Relaxed structures: In(101) on C-ended W2C(110) (ζ-Fe2N structure)

The metal film is strained to fit the substrate, and the learned potential PET-MAD placed it. DFT then relaxed the substrate's upper half and the film's two nearest planes, with the rest of the film rigid.

The strained film alone (36 In atoms), relaxed in r2SCAN+rVV10:
36
Lattice="7.6788 -5.1952 0 7.6788 5.1952 0 0 0 32.0784" pbc="T T F"
In 1.682 0.314 17.741
In 9.325 -1.68 17.922
In 4.392 -1.212 17.944
In 12.07 -0.155 17.939
In 6.649 -3.309 18.013
In 7.073 0.374 18.042
In 4.317 1.929 17.995
In 9.841 1.917 18.01
In 7.122 3.531 18.021
In 1.725 0.29 20.801
In 11.886 0.227 20.934
In 6.804 -3.265 21.015
In 9.402 -1.579 20.953
In 4.206 -1.545 20.963
In 6.812 0.124 21.012
In 9.319 1.935 21.005
In 4.344 1.97 20.987
In 6.839 3.741 21
In 8.131 -4.485 23.784
In 5.572 -2.753 23.784
In 10.691 -2.753 23.784
In 3.012 -1.021 23.784
In 8.131 -1.021 23.784
In 13.25 -1.021 23.784
In 5.572 0.71 23.784
In 10.691 0.71 23.784
In 8.131 2.442 23.784
In 8.902 -2.921 26.484
In 6.342 -1.19 26.484
In 11.461 -1.19 26.484
In 3.782 0.542 26.484
In 8.901 0.542 26.484
In 14.021 0.542 26.484
In 6.342 2.274 26.484
In 11.461 2.274 26.484
In 8.901 4.006 26.484

The substrate's slab alone (24 C and 48 W atoms), relaxed in r2SCAN+rVV10:
72
Lattice="7.6788 -5.1952 0 7.6788 5.1952 0 0 0 32.0784" pbc="T T F"
C 7.039 -3.735 5.5
C 3.2 1.137 5.502
C 10.879 1.137 5.502
C 7.039 1.46 5.5
W 9.094 -3.071 5.757
W 5.256 0.473 5.756
W 12.934 0.473 5.756
W 9.094 2.124 5.757
W 6.268 -2.126 6.526
W 2.428 -0.471 6.526
W 10.107 -0.471 6.526
W 6.268 3.07 6.526
W 7.689 -4.768 7.279
W 7.689 0.428 7.279
W 3.85 2.17 7.279
W 11.529 2.17 7.279
W 8.781 -2.272 8.242
W 4.942 -0.327 8.243
W 12.62 -0.327 8.243
W 8.781 2.923 8.242
C 3.019 -1.313 8.284
C 6.859 -1.285 8.284
C 10.698 -1.313 8.284
C 6.859 3.91 8.284
W 6.082 -3.032 9.182
W 2.243 0.434 9.183
W 9.921 0.434 9.183
W 6.082 2.163 9.182
W 3.537 -2.176 10.085
W 11.216 -2.176 10.085
W 7.377 -0.422 10.085
W 7.377 4.774 10.085
C 6.633 -3.898 11.03
W 8.544 -3.04 11.024
W 4.705 0.443 11.024
W 12.384 0.443 11.024
C 2.793 1.301 11.03
C 6.633 1.297 11.03
C 10.472 1.301 11.03
W 8.544 2.155 11.024
W 5.873 -2.192 12.016
C 3.967 -1.269 11.958
C 7.807 -1.329 11.958
C 11.646 -1.269 11.958
W 2.034 -0.406 12.016
W 9.712 -0.406 12.016
W 5.873 3.004 12.016
C 7.807 3.866 11.958
W 7.103 -4.776 12.894
W 7.103 0.42 12.894
W 3.264 2.178 12.894
W 10.942 2.178 12.894
W 8.221 -2.228 13.841
W 4.382 -0.37 13.841
W 12.06 -0.37 13.841
W 8.221 2.968 13.841
W 5.571 -3.061 14.611
W 1.732 0.463 14.611
W 9.41 0.463 14.611
W 5.571 2.134 14.611
C 7.488 -3.904 14.903
C 3.648 1.306 14.903
C 7.488 1.291 14.903
C 11.327 1.306 14.903
W 3.035 -2.02 15.45
W 10.714 -2.02 15.45
W 6.874 -0.578 15.45
W 6.874 4.617 15.45
C 4.975 -1.384 15.752
C 12.653 -1.384 15.752
C 8.814 -1.215 15.751
C 8.814 3.981 15.751

The strained film alone (36 In atoms), relaxed in r2SCAN+rVV10:
36
Lattice="7.6788 -5.1952 0 7.6788 5.1952 0 0 0 32.0784" pbc="T T F"
In 6.149 -3.685 17.765
In 3.589 -1.954 17.765
In 8.708 -1.954 17.765
In 1.03 -0.222 17.765
In 6.149 -0.222 17.765
In 11.268 -0.222 17.765
In 3.589 1.51 17.765
In 8.708 1.51 17.765
In 6.149 3.241 17.765
In 9.508 -3.724 20.552
In 6.948 -1.993 20.552
In 12.068 -1.993 20.552
In 4.389 -0.261 20.552
In 9.508 -0.261 20.552
In 14.627 -0.261 20.552
In 6.948 1.471 20.552
In 12.067 1.471 20.552
In 9.508 3.203 20.552
In 7.978 -3.908 23.352
In 5.418 -2.176 23.352
In 10.537 -2.176 23.352
In 2.859 -0.444 23.352
In 7.978 -0.444 23.352
In 13.097 -0.444 23.352
In 5.418 1.287 23.352
In 10.537 1.287 23.352
In 7.978 3.019 23.352
In 6.188 -4.076 26.051
In 3.629 -2.344 26.051
In 8.748 -2.344 26.051
In 1.069 -0.613 26.051
In 6.188 -0.613 26.051
In 11.308 -0.613 26.051
In 3.629 1.119 26.051
In 8.748 1.119 26.051
In 6.188 2.851 26.051
